Relaxed crystal structures

SiAs2Te4 (R-3m), relaxed in r2SCAN+D4:
{"group": "R-3m", "cell": {"a": 4.056, "c": 39.65}, "sites": [["Si", "3a", 0, 0, 0], ["As", "6c", 0, 0, 0.4222], ["Te", "6c", 0, 0, 0.1287], ["Te", "6c", 0, 0, 0.2921]]}

Bi4Te3 (R-3m), relaxed in r2SCAN+D4:
{"group": "R-3m", "cell": {"a": 4.455, "c": 41.32}, "sites": [["Te", "3a", 0, 0, 0], ["Te", "6c", 0, 0, 0.2908], ["Bi", "6c", 0, 0, 0.4299], ["Bi", "6c", 0, 0, 0.1378]]}

Bi4Te3 (R-3m), relaxed in r2SCAN+D4:
{"group": "R-3m", "cell": {"a": 4.468, "c": 40.503}, "sites": [["Te", "3a", 0, 0, 0], ["Bi", "6c", 0, 0, 0.2865], ["Bi", "6c", 0, 0, 0.4292], ["Te", "6c", 0, 0, 0.1405]]}

Ge2Po2Te3 (R-3m), relaxed in r2SCAN+D4:
{"group": "R-3m", "cell": {"a": 4.212, "c": 42.657}, "sites": [["Te", "3a", 0, 0, 0], ["Po", "6c", 0, 0, 0.287], ["Ge", "6c", 0, 0, 0.431], ["Te", "6c", 0, 0, 0.131]]}

Bi2HgTe4 (R-3m), relaxed in r2SCAN+D4:
{"group": "R-3m", "cell": {"a": 4.406, "c": 41.412}, "sites": [["Hg", "3a", 0, 0, 0], ["Te", "6c", 0, 0, 0.2927], ["Bi", "6c", 0, 0, 0.423], ["Te", "6c", 0, 0, 0.1308]]}

Sb4Te3 (R-3m), relaxed in r2SCAN+D4:
{"group": "R-3m", "cell": {"a": 4.32, "c": 40.584}, "sites": [["Te", "3a", 0, 0, 0], ["Te", "6c", 0, 0, 0.2883], ["Sb", "6c", 0, 0, 0.4339], ["Sb", "6c", 0, 0, 0.1387]]}

Bi2Ir2Te3 (R-3m), relaxed in r2SCAN+D4:
{"group": "R-3m", "cell": {"a": 4, "c": 39.986}, "sites": [["Te", "3a", 0, 0, 0], ["Ir", "6c", 0, 0, 0.2923], ["Te", "6c", 0, 0, 0.4055], ["Bi", "6c", 0, 0, 0.143]]}
